Relaxed surfaces of ZnSnO3 (R3c)

Miller indices refer to the conventional cell with roughly a = 5.3 Å, c = 14.0 Å. A slab's termination, or an adsorbate's site, needn't be the most stable one. Unless it was free, the lattice is the bulk crystal's, which may come from another functional.

A (11-26) slab (36 O, 12 Sn and 12 Zn atoms), relaxed in r2SCAN with the first 25 atoms held:
60
Lattice="7.6731 0 0 -3.6196 8.3797 0 0 0 24.7891" pbc="T T F"
Zn 3.074 1.328 10.637
Zn 6.91 1.328 10.637
O 0.314 5.225 10.656
O -0.851 7.74 10.72
O 1.347 2.3 10.843
O 2.985 6.322 11.218
Sn -2.739 7.103 11.174
Sn 1.098 7.103 11.174
O 4.15 3.272 11.342
O 5.183 0.699 11.406
O 0.314 0.253 12.404
Zn -0.546 4.736 12.385
Zn 3.291 4.736 12.385
O -0.851 2.769 12.468
O -2.273 5.708 12.592
Sn 1.098 2.131 12.922
Sn 4.934 2.131 12.922
O 2.985 1.35 12.967
O 0.531 6.68 13.091
O 1.564 4.107 13.155
Zn -0.329 8.144 14.134
Zn 3.507 8.144 14.134
O 4.367 3.661 14.152
O 3.202 6.177 14.216
O 5.4 0.736 14.34
O 5.758 1.496 6.704
O 3.781 7.25 7.059
Zn -0.841 2.919 7.325
O -0.827 7.922 7.55
Sn 0.894 0.208 7.785
Sn 4.574 0.477 7.832
O 0.971 2.155 7.794
O -0.028 4.623 7.819
Zn 3.128 6.335 8.621
Zn -0.649 6.209 8.744
O 2.818 4.436 8.926
O 3.865 1.925 8.954
O 1.378 7.295 9.011
O -1.174 2.875 9.445
Sn 0.953 3.695 9.366
Sn 4.658 3.744 9.519
O 5.206 5.704 9.496
O -3.46 8.286 9.632
O 0.386 1.682 14.745
Sn 1.292 5.507 14.733
Sn 5.198 5.513 14.726
O -0.591 4.669 14.902
O -2.084 7.56 14.963
O 0.74 7.135 15.87
O 3.131 1.235 16.148
Zn 3.693 3.322 16.21
Sn 5.098 0.564 16.336
Zn -0.516 3.19 16.309
O 2.106 4.576 16.311
Sn 1.175 0.74 16.351
O 4.772 5.136 16.615
O 3.328 8.042 16.688
O 5.407 2.433 16.803
Zn 3.174 6.136 16.835
O 0.628 2.19 17.488

A (11-23) slab (30 O, 10 Sn and 10 Zn atoms), relaxed in r2SCAN with the first 15 atoms held:
50
Lattice="5.5769 0 0 2.49 8.7818 0 0 0 25.4044" pbc="T T F"
O 4.724 0.072 10.654
O 5.526 3.235 10.817
Zn 3.334 3.799 11.378
Sn 3.105 0.701 11.731
O 1.225 1.292 12.457
Zn 6.122 6.171 12.526
O 2.737 6.961 12.62
O 1.935 4.307 12.704
O 4.013 2.137 12.866
Sn 5.893 3.073 12.878
O 4.724 4.816 12.95
O 5.526 7.979 13.112
Zn 3.334 8.543 13.674
Sn 3.105 5.445 14.026
O 6.802 6.036 14.752
Sn 5.525 0.129 7.23
O 3.632 0.624 7.842
O 5.062 6.192 8.046
O 4.32 3.606 8.051
Zn 3.211 5.459 8.106
O 0.968 1.459 8.349
O 1.727 4.162 8.269
Sn 2.785 2.397 8.4
O 2.356 7.274 8.471
Zn 5.699 7.744 8.997
Sn 5.627 4.684 9.321
O 3.713 5.327 10.199
Zn 0.547 1.41 10.311
O 2.719 2.224 10.383
O 4.403 8.347 10.398
O 6.498 6.142 10.543
Sn 2.771 7.096 10.592
Zn 3.739 2.079 14.781
O 5.006 0.322 15.029
O 5.811 2.959 14.964
O 4.005 6.889 15.134
Sn 5.879 7.816 15.144
O 2.269 0.816 15.201
O 3.118 3.867 15.295
Zn 6.467 4.766 16.328
Sn 0.736 1.482 16.356
Zn 3.87 6.818 17.241
O 5.662 7.642 17.16
O 4.44 1.991 17.335
Sn 3.427 3.766 17.286
O 1.614 2.93 17.46
O 4.932 5.057 17.459
O 2.416 5.541 17.499
O 3.084 8.639 17.642
Zn 4.301 0.121 17.855

A (11-20) slab (36 O, 12 Sn and 12 Zn atoms), relaxed in r2SCAN with the first 22 atoms held:
60
Lattice="5.5769 0 0 0.5969 7.6498 0 0 0 29.525" pbc="T T F"
O 2.234 6.967 11.845
O 5.022 6.967 12.41
O 1.225 4.233 12.597
O 2.737 1.91 12.693
Sn 2.807 0.012 13.445
Zn 0.545 2.17 13.445
Sn 3.105 3.837 13.445
Zn 0.843 5.995 13.445
O 3.035 5.735 14.197
O 0.927 0.408 14.293
O 4.724 3.142 14.48
O 1.935 3.142 15.045
O 3.715 0.408 15.232
O 5.824 5.735 15.328
Sn 0.018 0.012 16.08
Zn 3.334 2.17 16.08
Sn 0.316 3.837 16.08
Zn 3.632 5.995 16.08
O 5.526 1.91 16.832
O 4.013 4.233 16.928
O 2.234 6.967 17.115
O 5.022 6.967 17.68
O 4.875 7.031 7.082
O 1.241 4.224 7.396
O 2.626 1.957 7.486
Zn 5.959 5.809 7.969
Zn 0.674 2.285 8.121
Sn 2.882 0.08 8.222
Sn 2.969 3.837 8.304
O 0.933 0.418 8.903
O 3.14 5.749 8.928
O 4.744 3.176 9.088
O 1.956 3.121 9.917
O 3.739 0.419 10.019
O 5.84 5.725 10.028
Sn 0.66 7.642 10.74
Sn 0.306 3.847 10.815
Zn 3.667 6.015 10.825
Zn 3.385 2.145 10.871
O 5.518 1.903 11.532
O 4.019 4.225 11.651
O 1.231 4.225 17.874
O 2.73 1.903 17.993
Zn 0.596 2.145 18.654
Sn 3.095 3.847 18.71
Zn 0.878 6.015 18.7
Sn 3.448 7.642 18.785
O 0.951 0.419 19.506
O 3.052 5.725 19.497
O 4.744 3.121 19.608
O 1.956 3.176 20.437
O 3.722 0.418 20.622
O 5.929 5.749 20.597
Sn 5.757 3.837 21.221
Sn 0.093 0.08 21.303
Zn 3.462 2.285 21.404
Zn 3.17 5.809 21.557
O 5.414 1.957 22.039
O 4.029 4.224 22.129
O 2.087 7.031 22.443
